Relaxed surfaces of InTaO4 (P2/c)

Miller indices refer to the conventional cell with roughly a = 4.8 Å, b = 5.8 Å, c = 5.2 Å, beta = 91.4°. A slab's termination, or an adsorbate's site, needn't be the most stable one. Unless it was free, the lattice is the bulk crystal's, which may come from another functional.

A (010) slab with H added as an adsorbate (1 H, 8 In, 32 O and 8 Ta atoms, net moment 1 μB), relaxed in r2SCAN with the first 30 atoms held:
49
Lattice="4.7234 5.1671 0 -4.961 5.1671 0 0 0 25.1035" pbc="T T F"
O 1.193 2.895 6.195
O -1.371 4.856 6.195
O 3.471 4.856 6.195
O 1.074 8.062 6.195
In -0.03 1.292 6.723
In -0.148 6.459 6.723
Ta -2.51 3.875 7.316
Ta 2.332 3.875 7.316
O -1.412 2.314 7.844
O -3.608 5.437 7.844
O 1.234 5.437 7.844
O -1.531 7.481 7.844
O 1.312 2.888 8.989
O -1.49 4.863 8.989
O 3.352 4.863 8.989
O 1.194 8.055 8.989
Ta -2.57 6.459 9.444
Ta 2.273 6.459 9.444
In -0.089 3.875 10.244
In -0.208 9.042 10.244
O -1.213 2.072 10.628
O -3.807 5.679 10.628
O 1.035 5.679 10.628
O -1.332 7.239 10.628
O 1.094 3.095 11.975
O -1.273 4.656 11.975
O 3.57 4.656 11.975
O 0.976 8.262 11.975
In -0.03 1.292 12.36
In -0.148 6.459 12.36
Ta -2.529 3.862 13.172
Ta 2.324 3.916 13.169
O -1.426 2.264 13.608
O -3.582 5.466 13.578
O 1.243 5.494 13.629
O -1.556 7.444 13.603
O 1.319 2.931 14.749
O -1.546 4.837 14.826
O 3.393 4.873 14.78
O 1.201 8.034 14.807
Ta -2.512 6.515 15.169
Ta 2.321 6.463 15.278
In -0.05 3.944 15.9
In -0.207 8.962 16.157
O -1.161 2.225 16.4
O 1.183 5.509 16.424
O -3.91 5.894 16.41
O -1.383 7.181 16.41
H 0.212 1.239 16.534

A (010) slab (8 In, 32 O and 8 Ta atoms), relaxed in r2SCAN with the first 30 atoms held:
48
Lattice="4.7234 5.1671 0 -4.961 5.1671 0 0 0 25.1035" pbc="T T F"
O 1.193 2.895 6.195
O -1.371 4.856 6.195
O 3.471 4.856 6.195
O 1.074 8.062 6.195
In -0.03 1.292 6.723
In -0.148 6.459 6.723
Ta -2.51 3.875 7.316
Ta 2.332 3.875 7.316
O -1.412 2.314 7.844
O -3.608 5.437 7.844
O 1.234 5.437 7.844
O -1.531 7.481 7.844
O 1.312 2.888 8.989
O -1.49 4.863 8.989
O 3.352 4.863 8.989
O 1.194 8.055 8.989
Ta -2.57 6.459 9.444
Ta 2.273 6.459 9.444
In -0.089 3.875 10.244
In -0.208 9.042 10.244
O -1.213 2.072 10.628
O -3.807 5.679 10.628
O 1.035 5.679 10.628
O -1.332 7.239 10.628
O 1.094 3.095 11.975
O -1.273 4.656 11.975
O 3.57 4.656 11.975
O 0.976 8.262 11.975
In -0.03 1.292 12.36
In -0.148 6.459 12.36
Ta -2.51 3.875 13.16
Ta 2.332 3.876 13.16
O -1.432 2.278 13.615
O -3.588 5.472 13.615
O 1.254 5.472 13.615
O -1.55 7.446 13.615
O 1.294 2.853 14.76
O -1.47 4.896 14.759
O 3.372 4.897 14.759
O 1.174 8.021 14.76
Ta -2.567 6.459 15.286
Ta 2.273 6.459 15.286
In -0.088 3.874 15.881
In -0.207 9.044 15.881
O -1.31 2.271 16.407
O -3.707 5.479 16.407
O 1.134 5.477 16.407
O -1.427 7.439 16.406
